Relaxed structures: C2/m SrBi2O4(100) on P4/nmm PbBrF(001)

2 cells of SrBi2O4(100) on 3 of PbBrF(001), with [010] along [100]; the film is strained by +3.7% and −3.8% in the plane and +0.5% along its normal. The learned potential PET-MAD placed the film on the substrate, for up to three pairs of terminations. DFT then relaxed up to 6 Å on each side of the interface, with the rest of the substrate held and the rest of the film rigid, and the same atoms of each slab alone.

The interface (16 Bi, 18 Br, 18 F, 32 O, 18 Pb and 8 Sr atoms), relaxed in r2SCAN+rVV10:
110
Lattice="4.1742 0 0 0 12.5228 0 0 0 53.76" pbc="T T F"
Br 2.091 0.005 6.836
Br 2.091 4.18 6.836
Br 2.091 8.354 6.836
Pb 4.17 2.081 8.112
Pb 4.17 6.255 8.112
Pb 4.17 10.43 8.112
F 0.002 0.003 9.576
F 2.092 2.089 9.573
F 0.002 4.177 9.576
F 2.092 6.263 9.573
F 0.002 8.352 9.576
F 2.092 10.438 9.573
Pb 2.087 0.002 11.033
Pb 2.087 4.176 11.033
Pb 2.087 8.35 11.033
Br 0 2.087 12.244
Br 0 6.261 12.244
Br 0 10.436 12.244
Br 2.087 0 14.504
Br 2.087 4.174 14.504
Br 2.087 8.348 14.504
Pb 0 2.087 15.696
Pb 0 6.261 15.696
Pb 0 10.436 15.696
F 0 0 17.149
F 2.087 2.087 17.149
F 0 4.174 17.149
F 2.087 6.261 17.149
F 0 8.348 17.149
F 2.087 10.436 17.149
Pb 2.087 0 18.602
Pb 2.087 4.174 18.602
Pb 2.087 8.348 18.602
Br 0 2.087 19.794
Br 0 6.261 19.794
Br 0 10.436 19.794
Br 2.087 0 22.054
Br 2.087 4.174 22.054
Br 2.087 8.348 22.054
Pb 4.173 2.082 23.245
Pb 4.173 6.269 23.258
Pb 4.174 10.434 23.263
F 0 0 24.706
F 2.087 2.092 24.707
F 0.001 4.171 24.712
F 2.088 6.26 24.707
F 0.001 8.352 24.712
F 2.088 10.435 24.71
Pb 2.087 4.167 26.135
Pb 2.086 -0.001 26.154
Pb 2.087 8.351 26.165
Br 0.001 2.072 27.4
Br 0.003 6.275 27.385
Br 0.002 10.441 27.404
Bi 2.105 5.889 30.592
O 2.106 8.048 30.634
Bi 2.106 12.245 30.567
O 2.106 1.862 30.816
O 0.018 0.406 30.959
Bi 0.018 2.605 31.037
O 0.018 6.598 31.004
Bi 0.018 8.791 30.97
O 2.106 5.214 32.517
O 2.106 11.483 32.459
O 0.019 2.508 33.048
O 0.019 8.766 32.99
Sr 0.019 0.084 33.645
Sr 0.019 6.344 33.662
Sr 2.106 3.347 34.208
Sr 2.106 9.62 34.184
O 2.107 0.915 34.831
O 2.107 7.203 34.832
O 0.017 4.468 35.355
O 0.017 10.73 35.355
Bi 2.109 0.854 36.839
Bi 2.109 7.115 36.839
O 2.106 3.039 36.953
O 2.106 9.301 36.953
O 0.021 1.599 37.05
O 0.021 7.861 37.05
Bi 0.02 3.755 37.28
Bi 0.02 10.017 37.28
Bi 0.021 0.432 40.189
Bi 0.021 6.694 40.189
O 0.017 2.588 40.413
O 0.017 8.849 40.413
O 2.107 1.149 40.516
O 2.107 7.41 40.516
Bi 2.106 3.332 40.626
Bi 2.106 9.593 40.626
O 0.02 5.979 42.112
O 0.02 12.241 42.112
O 2.106 3.239 42.641
O 2.106 9.501 42.641
Sr 2.108 0.829 43.286
Sr 2.108 7.091 43.286
Sr 0.019 4.096 43.803
Sr 0.019 10.358 43.803
O 0.021 1.673 44.476
O 0.021 7.934 44.476
O 2.105 5.215 44.944
O 2.105 11.477 44.944
Bi 0.02 1.646 46.492
O 0.021 3.834 46.538
Bi 0.02 7.907 46.492
O 0.021 10.095 46.538
O 2.109 2.392 46.673
O 2.109 8.653 46.673
Bi 2.108 4.547 46.865
Bi 2.108 10.808 46.865

The strained slab of C2/m SrBi2O4(100) alone (16 Bi, 32 O and 8 Sr atoms), relaxed in r2SCAN+rVV10:
56
Lattice="4.1742 0 0 0 12.5228 0 0 0 30.24" pbc="T T F"
Bi 2.108 5.923 6.977
Bi 2.108 12.184 6.976
O 2.107 1.806 7.183
O 2.108 8.068 7.184
O 0.021 0.36 7.342
O 0.021 6.621 7.342
Bi 0.02 2.554 7.385
Bi 0.021 8.814 7.385
O 2.108 5.22 8.884
O 2.107 11.481 8.884
O 0.02 2.517 9.395
O 0.02 8.778 9.395
Sr 0.021 0.09 10.044
Sr 0.021 6.352 10.044
Sr 2.107 3.358 10.581
Sr 2.107 9.62 10.581
O 2.108 0.938 11.215
O 2.108 7.199 11.215
O 0.017 4.478 11.74
O 0.017 10.739 11.74
Bi 2.11 0.864 13.224
Bi 2.11 7.125 13.224
O 2.107 3.049 13.338
O 2.107 9.31 13.338
O 0.022 1.609 13.435
O 0.022 7.87 13.435
Bi 0.021 3.765 13.665
Bi 0.021 10.027 13.665
Bi 0.022 0.442 16.574
Bi 0.022 6.704 16.574
O 0.018 2.598 16.798
O 0.018 8.859 16.798
O 2.108 1.159 16.901
O 2.108 7.42 16.901
Bi 2.106 3.342 17.011
Bi 2.106 9.603 17.011
O 0.021 5.989 18.497
O 0.021 12.251 18.497
O 2.107 3.249 19.026
O 2.107 9.511 19.026
Sr 2.109 0.839 19.671
Sr 2.109 7.101 19.671
Sr 0.02 4.106 20.188
Sr 0.02 10.367 20.188
O 0.021 1.683 20.861
O 0.021 7.944 20.861
O 2.106 5.225 21.329
O 2.106 11.487 21.329
Bi 0.021 1.656 22.877
O 0.022 3.844 22.922
Bi 0.021 7.917 22.877
O 0.022 10.105 22.922
O 2.11 2.402 23.058
O 2.11 8.663 23.058
Bi 2.109 4.556 23.25
Bi 2.109 10.818 23.25
